Relaxed structures: Fm-3m CaS(100) on R-3m Sr2NI(0001)

5 cells of CaS(100) on 6 of Sr2NI(0001), with [011] along [11-20]; the film is strained by +3.5% and −0.4% in the plane and −0.4% along its normal. The learned potential PET-MAD placed the film on the substrate, for up to three pairs of terminations. DFT then relaxed up to 6 Å on each side of the interface, with the rest of the substrate held and the rest of the film rigid, and the same atoms of each slab alone.

The interface (35 Ca, 18 I, 18 N, 35 S and 36 Sr atoms), relaxed in r2SCAN+rVV10:
142
Lattice="-2.0014 3.4665 0 -18.0123 -10.3994 0 0 0 57.6" pbc="T T F"
I -14.044 -5.794 7.25
I -8.04 -2.328 7.25
I -2.035 1.138 7.25
Sr -12.067 -6.967 9.609
Sr -6.063 -3.501 9.609
Sr -0.059 -0.034 9.609
Sr -15.967 -6.909 9.68
Sr -9.963 -3.442 9.68
Sr -3.959 0.024 9.68
N -17.995 -8.078 10.949
N -11.991 -4.611 10.949
N -5.987 -1.145 10.949
N -14.03 -8.097 10.993
N -8.026 -4.63 10.993
N -2.022 -1.164 10.993
Sr -18.026 -5.787 12.264
Sr -13.996 -5.77 12.29
Sr -12.022 -2.32 12.264
Sr -7.992 -2.304 12.29
Sr -6.018 1.146 12.264
Sr -1.988 1.163 12.29
I -16.011 -6.933 14.804
I -12.008 -6.933 14.804
I -10.007 -3.466 14.804
I -6.004 -3.466 14.804
I -4.003 0 14.804
I 0 0 14.804
Sr -18.012 -8.088 17.345
Sr -14.01 -8.088 17.345
Sr -12.008 -4.622 17.345
Sr -8.005 -4.622 17.345
Sr -6.004 -1.156 17.345
Sr -2.001 -1.155 17.345
N -16.011 -9.244 18.66
N -14.01 -5.777 18.66
N -10.007 -5.777 18.66
N -8.005 -2.311 18.66
N -4.003 -2.311 18.66
N -2.001 1.155 18.66
Sr -16.011 -6.933 19.974
Sr -12.008 -6.933 19.974
Sr -10.007 -3.466 19.974
Sr -6.004 -3.466 19.974
Sr -4.003 0 19.974
Sr 0 0 19.974
I -18.012 -8.088 22.515
I -14.01 -8.088 22.515
I -12.008 -4.622 22.515
I -8.005 -4.622 22.515
I -6.004 -1.156 22.515
I -2.001 -1.155 22.515
Sr -14.021 -5.785 25.044
Sr -8.014 -2.317 25.043
Sr -2.017 1.147 25.034
Sr -5.993 1.161 25.043
Sr -18.005 -5.774 25.065
Sr -11.99 -2.302 25.073
N -18.002 -10.393 26.345
N -13.998 -3.461 26.348
N -7.989 0.009 26.334
N -4.019 -0.008 26.35
N -16.034 -6.947 26.383
N -10.019 -3.475 26.393
Sr -6.028 -1.169 27.634
Sr -18.068 -8.122 27.65
Sr -15.975 -4.602 27.707
Sr -12.048 -4.647 27.652
Sr -9.94 -1.118 27.718
Sr -1.966 -1.135 27.688
I -13.994 -5.77 30.059
I -7.923 -2.266 30.068
I -2.03 1.139 30.057
S -16.821 -5.103 33.31
S -13.174 -2.997 33.311
S -5.99 1.15 33.254
Ca -13.996 -5.784 33.384
Ca -6.81 -1.635 33.387
S -9.615 -0.943 33.386
Ca -3.17 0.468 33.387
S -2.368 3.242 33.386
Ca -17.606 -7.867 33.468
Ca -10.387 -3.699 33.469
Ca -5.991 1.15 36.137
S -17.593 -7.859 36.209
S -13.997 -5.783 36.171
Ca -16.796 -5.088 36.159
S -10.4 -3.707 36.21
Ca -13.199 -3.011 36.159
S -6.783 -1.618 36.173
Ca -9.589 -0.927 36.178
S -3.198 0.452 36.173
Ca -2.394 3.227 36.178
Ca -17.599 -7.862 38.999
Ca -13.997 -5.782 38.999
S -16.799 -5.089 38.999
Ca -10.394 -3.702 38.999
S -13.196 -3.009 38.999
Ca -6.792 -1.622 38.999
S -9.594 -0.929 38.999
Ca -3.189 0.458 38.999
S -5.991 1.151 38.999
S -2.389 3.231 38.999
S -17.599 -7.862 41.831
S -13.997 -5.782 41.831
Ca -16.799 -5.089 41.831
S -10.394 -3.702 41.831
Ca -13.196 -3.009 41.831
S -6.792 -1.622 41.831
Ca -9.594 -0.929 41.831
S -3.189 0.458 41.831
Ca -5.991 1.151 41.831
Ca -2.389 3.231 41.831
Ca -17.599 -7.862 44.663
Ca -13.997 -5.782 44.663
S -16.799 -5.089 44.663
Ca -10.394 -3.702 44.663
S -13.196 -3.009 44.663
Ca -6.792 -1.622 44.663
S -9.594 -0.929 44.663
Ca -3.189 0.458 44.663
S -5.991 1.151 44.663
S -2.389 3.231 44.663
S -17.599 -7.864 47.472
S -13.996 -5.784 47.472
Ca -16.794 -5.09 47.506
S -10.394 -3.704 47.472
Ca -13.192 -3.01 47.506
S -6.791 -1.624 47.472
Ca -9.589 -0.93 47.506
S -3.189 0.456 47.472
Ca -5.987 1.15 47.506
Ca -2.384 3.229 47.506
Ca -17.594 -7.866 50.246
Ca -13.991 -5.787 50.246
Ca -10.389 -3.707 50.246
Ca -6.787 -1.627 50.246
Ca -3.184 0.453 50.246
S -16.794 -5.092 50.33
S -13.192 -3.012 50.33
S -9.589 -0.932 50.33
S -5.987 1.148 50.33
S -2.384 3.228 50.33

The strained slab of Fm-3m CaS(100) alone (35 Ca and 35 S atoms), relaxed in r2SCAN+rVV10:
70
Lattice="-2.0014 3.4665 0 -18.0123 -10.3994 0 0 0 30.24" pbc="T T F"
S -16.796 -5.086 6.621
S -13.193 -3.006 6.621
S -9.591 -0.926 6.621
S -5.988 1.154 6.621
S -2.385 3.233 6.622
Ca -17.595 -7.862 6.708
Ca -13.993 -5.781 6.707
Ca -10.391 -3.701 6.708
Ca -6.788 -1.623 6.707
Ca -3.185 0.46 6.706
Ca -16.798 -5.084 9.446
Ca -13.194 -3.005 9.446
Ca -9.592 -0.925 9.446
Ca -5.989 1.155 9.446
Ca -2.386 3.233 9.446
S -17.599 -7.857 9.478
S -13.997 -5.777 9.477
S -10.394 -3.698 9.479
S -6.791 -1.618 9.477
S -3.189 0.462 9.477
Ca -17.6 -7.855 12.289
Ca -13.997 -5.775 12.289
S -16.799 -5.082 12.289
Ca -10.395 -3.695 12.289
S -13.197 -3.002 12.289
Ca -6.792 -1.616 12.289
S -9.594 -0.922 12.289
Ca -3.19 0.464 12.289
S -5.992 1.158 12.289
S -2.389 3.238 12.289
S -17.6 -7.855 15.121
S -13.997 -5.775 15.121
Ca -16.799 -5.082 15.121
S -10.395 -3.695 15.121
Ca -13.197 -3.002 15.121
S -6.792 -1.616 15.121
Ca -9.594 -0.922 15.121
S -3.19 0.464 15.121
Ca -5.992 1.158 15.121
Ca -2.389 3.238 15.121
Ca -17.6 -7.855 17.953
Ca -13.997 -5.775 17.953
S -16.799 -5.082 17.953
Ca -10.395 -3.695 17.953
S -13.197 -3.002 17.953
Ca -6.792 -1.616 17.953
S -9.594 -0.922 17.953
Ca -3.19 0.464 17.953
S -5.992 1.158 17.953
S -2.389 3.238 17.953
S -17.599 -7.857 20.761
S -13.997 -5.777 20.761
Ca -16.794 -5.083 20.796
S -10.394 -3.697 20.761
Ca -13.192 -3.003 20.796
S -6.792 -1.617 20.761
Ca -9.59 -0.924 20.796
S -3.189 0.462 20.761
Ca -5.987 1.156 20.796
Ca -2.385 3.236 20.796
Ca -17.594 -7.86 23.535
Ca -13.992 -5.78 23.535
Ca -10.389 -3.7 23.535
Ca -6.787 -1.62 23.535
Ca -3.184 0.46 23.535
S -16.794 -5.085 23.619
S -13.192 -3.005 23.619
S -9.589 -0.925 23.619
S -5.987 1.155 23.619
S -2.385 3.234 23.619
